Relaxed surfaces of AlZr3N2 (P63/mmc)

Miller indices refer to the conventional cell with roughly a = 3.2 Å, c = 19.8 Å. A slab's termination, or an adsorbate's site, needn't be the most stable one. Unless it was free, the lattice is the bulk crystal's, which may come from another functional.

A (10-10) slab (6 Al, 12 N and 18 Zr atoms), relaxed in r2SCAN:
36
Lattice="3.2266 0 0 0 19.8191 0 0 0 26.1773" pbc="T T F"
Al 0 4.955 7.98
Zr 1.613 2.579 8.607
Zr 1.613 7.331 8.607
N 0 1.265 9.331
N 0 8.644 9.331
Zr 1.613 0.095 10.406
Al 1.613 4.955 10.383
Zr 1.613 9.814 10.406
Zr 0 2.684 11.247
Zr 0 7.226 11.247
N 0 11.259 11.17
N 0 18.47 11.17
Zr 1.613 12.439 12.128
Zr 1.613 17.29 12.128
N 1.613 1.333 12.214
N 1.613 8.576 12.214
Zr 0 0 13.089
Al 0 4.955 13.099
Zr 0 9.91 13.089
Al 0 14.864 13.079
Zr 1.613 2.53 14.049
Zr 1.613 7.38 14.049
N 1.613 11.243 13.963
N 1.613 18.486 13.963
Zr 0 12.594 14.93
Zr 0 17.135 14.93
N 0 1.349 15.008
N 0 8.56 15.008
Zr 1.613 10.005 15.771
Al 1.613 14.864 15.794
Zr 1.613 19.724 15.771
N 0 11.175 16.846
N 0 18.554 16.846
Zr 1.613 12.488 17.571
Zr 1.613 17.24 17.571
Al 0 14.864 18.198

A (10-10) slab with CO added as an adsorbate (12 Al, 1 C, 24 N, 1 O and 36 Zr atoms), relaxed in r2SCAN with the first 56 atoms held:
74
Lattice="6.4532 0 0 0 19.8191 0 0 0 26.1773" pbc="T T F"
Al 0 4.955 6.73
Al 3.227 4.955 6.73
Zr 1.613 2.579 7.357
Zr 4.84 2.579 7.357
Zr 1.613 7.331 7.357
Zr 4.84 7.331 7.357
N 0 1.265 8.081
N 3.227 1.265 8.081
N 0 8.644 8.081
N 3.227 8.644 8.081
Al 1.613 4.955 9.133
Al 4.84 4.955 9.133
Zr 1.613 0.095 9.156
Zr 4.84 0.095 9.156
Zr 1.613 9.814 9.156
Zr 4.84 9.814 9.156
N 0 11.259 9.92
N 3.227 11.259 9.92
N 0 18.47 9.92
N 3.227 18.47 9.92
Zr 0 2.684 9.997
Zr 3.227 2.684 9.997
Zr 0 7.226 9.997
Zr 3.227 7.226 9.997
Zr 1.613 12.439 10.878
Zr 4.84 12.439 10.878
Zr 1.613 17.29 10.878
Zr 4.84 17.29 10.878
N 1.613 1.333 10.964
N 4.84 1.333 10.964
N 1.613 8.576 10.964
N 4.84 8.576 10.964
Zr 0 0 11.839
Zr 3.227 0 11.839
Al 0 4.955 11.849
Al 3.227 4.955 11.849
Zr 0 9.91 11.839
Zr 3.227 9.91 11.839
Al 0 14.864 11.829
Al 3.227 14.864 11.829
N 1.613 11.243 12.713
N 4.84 11.243 12.713
N 1.613 18.486 12.713
N 4.84 18.486 12.713
Zr 1.613 2.53 12.799
Zr 4.84 2.53 12.799
Zr 1.613 7.38 12.799
Zr 4.84 7.38 12.799
Zr 0 12.594 13.68
Zr 3.227 12.594 13.68
Zr 0 17.135 13.68
Zr 3.227 17.135 13.68
N 0 1.349 13.758
N 3.227 1.349 13.758
N 0 8.56 13.758
N 3.227 8.56 13.758
Zr 1.623 10.011 14.505
Zr 4.833 10.009 14.513
Al 4.894 14.84 14.547
Al 1.566 14.864 14.491
Zr 1.618 19.735 14.511
Zr 4.841 19.722 14.523
N 6.436 11.194 15.483
N 3.242 11.185 15.577
N 0.001 18.56 15.578
N 3.249 18.578 15.6
Zr 4.865 17.231 16.315
Zr 1.631 17.294 16.307
Zr 1.547 12.473 16.448
Zr 4.893 12.454 16.489
Al 3.187 14.908 16.775
Al 0.142 14.963 16.948
C 0.127 12.896 17.951
O 5.505 12.706 18.606

A (10-10) slab with CO added as an adsorbate (12 Al, 1 C, 24 N, 1 O and 36 Zr atoms), relaxed in r2SCAN with the first 56 atoms held:
74
Lattice="6.4532 0 0 0 19.8191 0 0 0 26.1773" pbc="T T F"
Al 0 4.955 6.73
Al 3.227 4.955 6.73
Zr 1.613 2.579 7.357
Zr 4.84 2.579 7.357
Zr 1.613 7.331 7.357
Zr 4.84 7.331 7.357
N 0 1.265 8.081
N 3.227 1.265 8.081
N 0 8.644 8.081
N 3.227 8.644 8.081
Al 1.613 4.955 9.133
Al 4.84 4.955 9.133
Zr 1.613 0.095 9.156
Zr 4.84 0.095 9.156
Zr 1.613 9.814 9.156
Zr 4.84 9.814 9.156
N 0 11.259 9.92
N 3.227 11.259 9.92
N 0 18.47 9.92
N 3.227 18.47 9.92
Zr 0 2.684 9.997
Zr 3.227 2.684 9.997
Zr 0 7.226 9.997
Zr 3.227 7.226 9.997
Zr 1.613 12.439 10.878
Zr 4.84 12.439 10.878
Zr 1.613 17.29 10.878
Zr 4.84 17.29 10.878
N 1.613 1.333 10.964
N 4.84 1.333 10.964
N 1.613 8.576 10.964
N 4.84 8.576 10.964
Zr 0 0 11.839
Zr 3.227 0 11.839
Al 0 4.955 11.849
Al 3.227 4.955 11.849
Zr 0 9.91 11.839
Zr 3.227 9.91 11.839
Al 0 14.864 11.829
Al 3.227 14.864 11.829
N 1.613 11.243 12.713
N 4.84 11.243 12.713
N 1.613 18.486 12.713
N 4.84 18.486 12.713
Zr 1.613 2.53 12.799
Zr 4.84 2.53 12.799
Zr 1.613 7.38 12.799
Zr 4.84 7.38 12.799
Zr 0 12.594 13.68
Zr 3.227 12.594 13.68
Zr 0 17.135 13.68
Zr 3.227 17.135 13.68
N 0 1.349 13.758
N 3.227 1.349 13.758
N 0 8.56 13.758
N 3.227 8.56 13.758
Zr 1.615 10.005 14.52
Zr 4.838 10.005 14.52
Zr 1.61 19.715 14.507
Zr 4.843 19.715 14.507
Al 1.564 14.875 14.58
Al 4.889 14.875 14.581
N 0 18.542 15.464
N 0 11.171 15.581
N 3.227 11.16 15.603
N 3.227 18.507 15.583
Zr 1.61 12.476 16.31
Zr 4.844 12.476 16.31
Zr 1.581 17.28 16.474
Zr 4.872 17.279 16.474
Al 3.226 14.854 16.866
Al 0.001 14.731 17.147
C 0 16.418 17.951
O 0 17.742 17.98
